Relaxed structures from a DFT study of AlMe2(OiPr) adsorbed on bare MgO(100)

They can include metastable forms and reference structures, such as a clean host or a free molecule. Learned potentials proposed many of the starting structures, and made any amorphous part.

A slab (AlC5H13Mg48O49), relaxed in r2SCAN+rVV10 with the first 32 atoms held:
116
Lattice="11.8655 0 0 0 11.8655 0 0 0 28" pbc="T T F"
O 1.464 1.476 5
O 4.431 1.476 5
O 7.397 1.476 5
O 10.364 1.476 5
Mg 2.948 2.96 5.04
Mg 5.915 2.96 5.04
Mg 8.881 2.96 5.04
Mg 11.847 2.96 5.04
O 1.464 4.442 5
O 4.431 4.442 5
O 7.397 4.442 5
O 10.364 4.442 5
Mg 2.948 5.926 5.04
Mg 5.915 5.926 5.04
Mg 8.881 5.926 5.04
Mg 11.847 5.926 5.04
O 1.464 7.408 5
O 4.431 7.408 5
O 7.397 7.408 5
O 10.364 7.408 5
Mg 2.948 8.892 5.04
Mg 5.915 8.892 5.04
Mg 8.881 8.892 5.04
Mg 11.847 8.892 5.04
O 1.464 10.375 5
O 4.431 10.375 5
O 7.397 10.375 5
O 10.364 10.375 5
Mg 2.948 11.859 5.04
Mg 5.915 11.859 5.04
Mg 8.881 11.859 5.04
Mg 11.847 11.859 5.04
Mg 1.467 1.479 7.116
Mg 4.428 1.479 7.119
Mg 7.395 1.478 7.125
Mg 10.371 1.483 7.113
O 2.946 2.96 7.116
O 5.913 2.957 7.115
O 8.885 2.958 7.114
O 11.848 2.961 7.117
Mg 1.465 4.443 7.115
Mg 4.43 4.443 7.117
Mg 7.398 4.444 7.114
Mg 10.366 4.445 7.117
O 2.942 5.92 7.111
O 5.914 5.922 7.115
O 8.886 5.925 7.113
O 11.848 5.925 7.117
Mg 1.466 7.407 7.117
Mg 4.43 7.408 7.123
Mg 7.392 7.414 7.138
Mg 10.367 7.405 7.119
O 2.945 8.891 7.114
O 8.868 8.91 7.146
O 11.845 8.891 7.115
Mg 1.467 10.376 7.113
Mg 4.437 10.37 7.139
Mg 7.387 10.366 7.096
Mg 10.367 10.373 7.124
O 5.933 11.846 7.146
O 8.866 11.844 7.136
O 2.947 11.864 7.112
O 11.845 11.863 7.114
O 5.927 8.904 7.156
Mg 5.864 0.049 9.245
Mg 8.935 0.045 9.194
O 1.464 1.477 9.235
O 4.42 1.494 9.232
O 7.408 1.48 9.213
O 10.375 1.487 9.235
Mg 2.947 2.963 9.199
Mg 5.916 2.969 9.199
Mg 8.88 2.97 9.194
Mg 11.851 2.964 9.199
O 1.464 4.442 9.236
O 4.432 4.438 9.236
O 7.399 4.437 9.233
O 10.364 4.442 9.236
Mg 2.942 5.92 9.19
Mg 5.918 5.913 9.197
Mg 8.88 5.918 9.195
Mg 11.85 5.925 9.2
O 1.461 7.41 9.236
O 4.395 7.371 9.209
O 7.418 7.392 9.208
O 10.38 7.4 9.235
Mg 8.935 8.843 9.24
Mg 2.936 8.898 9.198
Mg 11.857 8.895 9.199
O 1.46 10.377 9.231
O 4.415 10.395 9.209
O 10.368 10.384 9.212
Mg 2.94 11.858 9.192
Mg 11.859 11.858 9.194
Mg 5.824 8.798 9.343
O 7.428 10.403 9.509
Al 7.269 10.286 11.328
O 6.044 9.003 11.361
H 5.595 0.503 11.613
H 3.418 8.265 11.649
H 9.4 8.735 11.697
H 5.125 6.498 11.775
C 6.517 0.104 12.061
H 7.228 0.934 12.087
C 8.971 9.655 12.12
H 9.775 10.397 12.114
H 3.757 9.909 12.25
C 3.896 8.845 12.447
C 5.378 8.503 12.505
H 6.673 6.778 12.606
C 5.606 7.004 12.619
H 6.242 11.76 13.103
H 8.777 9.408 13.172
H 3.394 8.589 13.382
H 5.804 8.986 13.399
H 5.173 6.606 13.539

A slab (AlC5H13Mg48O49), relaxed in r2SCAN+rVV10 with the first 32 atoms held:
116
Lattice="11.8655 0 0 0 11.8655 0 0 0 28" pbc="T T F"
O 1.464 1.476 5
O 4.431 1.476 5
O 7.397 1.476 5
O 10.364 1.476 5
Mg 2.948 2.96 5.04
Mg 5.915 2.96 5.04
Mg 8.881 2.96 5.04
Mg 11.847 2.96 5.04
O 1.464 4.442 5
O 4.431 4.442 5
O 7.397 4.442 5
O 10.364 4.442 5
Mg 2.948 5.926 5.04
Mg 5.915 5.926 5.04
Mg 8.881 5.926 5.04
Mg 11.847 5.926 5.04
O 1.464 7.408 5
O 4.431 7.408 5
O 7.397 7.408 5
O 10.364 7.408 5
Mg 2.948 8.892 5.04
Mg 5.915 8.892 5.04
Mg 8.881 8.892 5.04
Mg 11.847 8.892 5.04
O 1.464 10.375 5
O 4.431 10.375 5
O 7.397 10.375 5
O 10.364 10.375 5
Mg 2.948 11.859 5.04
Mg 5.915 11.859 5.04
Mg 8.881 11.859 5.04
Mg 11.847 11.859 5.04
Mg 1.466 1.478 7.122
Mg 4.43 1.478 7.117
Mg 7.395 1.48 7.119
Mg 10.369 1.471 7.139
O 2.954 2.965 7.111
O 5.913 2.961 7.117
O 8.875 2.961 7.112
O 11.848 2.963 7.115
Mg 1.466 4.442 7.117
Mg 4.431 4.442 7.115
Mg 7.395 4.44 7.117
Mg 10.364 4.441 7.114
O 2.949 5.925 7.117
O 5.913 5.925 7.117
O 8.876 5.927 7.114
O 11.848 5.928 7.115
Mg 1.468 7.406 7.119
Mg 4.429 7.406 7.117
Mg 7.39 7.402 7.113
Mg 10.366 7.407 7.124
O 2.949 8.886 7.113
O 5.916 8.887 7.114
O 8.895 8.907 7.136
O 11.829 8.905 7.146
Mg 1.459 10.38 7.139
Mg 4.429 10.375 7.113
Mg 7.395 10.377 7.124
Mg 10.374 10.385 7.096
O 8.893 11.84 7.146
O 2.951 11.859 7.114
O 5.916 11.86 7.115
O 11.834 11.846 7.156
Mg 8.825 0.043 9.243
O 1.502 1.513 9.209
O 4.435 1.475 9.236
O 7.381 1.486 9.234
O 10.343 1.493 9.208
Mg 2.954 2.965 9.19
Mg 5.911 2.96 9.2
Mg 8.881 2.967 9.193
Mg 11.842 2.971 9.198
O 1.463 4.447 9.236
O 4.432 4.443 9.236
O 7.397 4.443 9.235
O 10.362 4.448 9.232
Mg 2.948 5.922 9.2
Mg 5.91 5.921 9.199
Mg 8.881 5.914 9.194
Mg 11.845 5.916 9.199
O 1.474 7.392 9.234
O 4.431 7.408 9.235
O 7.386 7.398 9.235
O 10.354 7.404 9.213
Mg 0.031 8.837 9.244
Mg 8.827 8.839 9.194
Mg 2.955 8.893 9.194
Mg 5.903 8.892 9.194
O 1.481 10.355 9.209
O 4.436 10.373 9.232
O 7.393 10.366 9.213
Mg 2.96 11.854 9.197
Mg 5.904 11.856 9.199
Mg 0.074 0.085 9.343
O 10.335 10.346 9.509
Al 10.473 10.485 11.328
O 11.725 11.74 11.36
H 8.365 0.231 11.651
H 2.417 0.718 11.723
H 0.677 2.455 11.688
H 0.224 8.38 11.651
H 10.444 7.973 12.102
C 11.168 8.792 12.089
H 7.961 10.45 12.103
C 8.779 11.177 12.09
H 10.929 2.152 12.378
C 0.427 0.481 12.504
C 0.132 1.974 12.507
H 2.114 10.997 12.472
C 1.922 0.202 12.553
H 11.433 8.995 13.135
H 8.98 11.443 13.136
H 11.832 0.039 13.402
H 0.457 2.439 13.44
H 2.363 0.57 13.482

A slab (AlC5H13Mg48O49), relaxed in r2SCAN+rVV10 with the first 32 atoms held:
116
Lattice="11.8655 0 0 0 11.8655 0 0 0 28" pbc="T T F"
O 1.464 1.476 5
O 4.431 1.476 5
O 7.397 1.476 5
O 10.364 1.476 5
Mg 2.948 2.96 5.04
Mg 5.915 2.96 5.04
Mg 8.881 2.96 5.04
Mg 11.847 2.96 5.04
O 1.464 4.442 5
O 4.431 4.442 5
O 7.397 4.442 5
O 10.364 4.442 5
Mg 2.948 5.926 5.04
Mg 5.915 5.926 5.04
Mg 8.881 5.926 5.04
Mg 11.847 5.926 5.04
O 1.464 7.408 5
O 4.431 7.408 5
O 7.397 7.408 5
O 10.364 7.408 5
Mg 2.948 8.892 5.04
Mg 5.915 8.892 5.04
Mg 8.881 8.892 5.04
Mg 11.847 8.892 5.04
O 1.464 10.375 5
O 4.431 10.375 5
O 7.397 10.375 5
O 10.364 10.375 5
Mg 2.948 11.859 5.04
Mg 5.915 11.859 5.04
Mg 8.881 11.859 5.04
Mg 11.847 11.859 5.04
Mg 1.462 1.478 7.125
Mg 4.438 1.483 7.113
Mg 7.399 1.478 7.117
Mg 10.361 1.478 7.12
O 2.953 2.958 7.114
O 5.915 2.96 7.117
O 8.879 2.96 7.116
O 11.846 2.958 7.115
Mg 1.465 4.444 7.113
Mg 4.434 4.444 7.116
Mg 7.398 4.443 7.116
Mg 10.361 4.442 7.117
O 2.954 5.924 7.112
O 5.915 5.925 7.117
O 8.876 5.921 7.113
O 11.845 5.923 7.114
Mg 1.461 7.413 7.137
Mg 4.434 7.405 7.119
Mg 7.398 7.407 7.118
Mg 10.363 7.408 7.123
O 2.935 8.91 7.145
O 5.913 8.89 7.115
O 8.879 8.89 7.115
Mg 1.454 10.367 7.095
Mg 4.433 10.373 7.124
Mg 7.399 10.376 7.114
Mg 10.37 10.371 7.14
O -0.001 11.845 7.148
O 2.933 11.843 7.136
O 5.913 11.863 7.114
O 8.879 11.864 7.113
O 11.86 8.904 7.156
Mg 2.999 0.044 9.197
O 1.475 1.483 9.21
O 4.442 1.486 9.235
O 7.397 1.476 9.235
O 10.353 1.494 9.232
Mg 2.948 2.97 9.194
Mg 5.918 2.963 9.199
Mg 8.88 2.962 9.199
Mg 11.849 2.969 9.198
O 1.466 4.439 9.232
O 4.432 4.442 9.235
O 7.397 4.442 9.237
O 10.365 4.439 9.234
Mg 2.948 5.918 9.193
Mg 5.918 5.925 9.2
Mg 8.876 5.92 9.195
Mg 11.848 5.912 9.191
O 1.486 7.389 9.205
O 4.447 7.4 9.235
O 7.394 7.41 9.236
O 10.332 7.375 9.219
Mg 3.001 8.844 9.241
Mg 5.923 8.894 9.198
Mg 8.87 8.896 9.195
O 4.435 10.383 9.211
O 7.393 10.376 9.232
O 10.346 10.394 9.21
Mg 5.925 11.858 9.194
Mg 8.873 11.858 9.194
Mg 11.798 0.05 9.252
Mg 11.764 8.807 9.338
O 1.492 10.402 9.515
Al 1.328 10.285 11.342
O 0.108 9.001 11.361
H 11.518 0.501 11.617
H 3.467 8.751 11.733
H 0.817 6.492 11.775
H 10.511 7.721 11.935
C 0.603 0.133 12.032
H 1.307 0.969 11.975
H 3.859 10.436 12.026
C 3.056 9.697 12.116
C 11.428 8.157 12.357
C 0.523 7.022 12.684
H 1.434 7.414 13.142
H 0.386 11.839 13.095
H 2.909 9.523 13.189
H 10.393 9.779 13.337
H 0.066 6.309 13.375
C 11.062 8.957 13.596
H 0.095 9.378 14.057
H 10.569 8.324 14.337

The free adsorbate (AlC5H13O), relaxed in r2SCAN+rVV10:
20
AlC5H13O
Al 0.828 1.163 -0.242
C 0.684 2.871 -1.152
H 1.452 2.989 -1.922
H 0.822 3.703 -0.455
H -0.29 3.001 -1.627
C 2.483 0.444 0.494
H 3.107 1.221 0.944
H 3.088 -0.012 -0.297
H 2.318 -0.329 1.248
C -0.646 -2.097 -0.544
C -0.888 -0.996 0.477
C -2.323 -0.991 0.974
O -0.606 0.264 -0.104
H -0.869 -3.079 -0.123
H 0.395 -2.095 -0.872
H -1.283 -1.938 -1.416
H -0.219 -1.165 1.335
H -2.473 -0.186 1.694
H -3.003 -0.83 0.135
H -2.575 -1.939 1.453
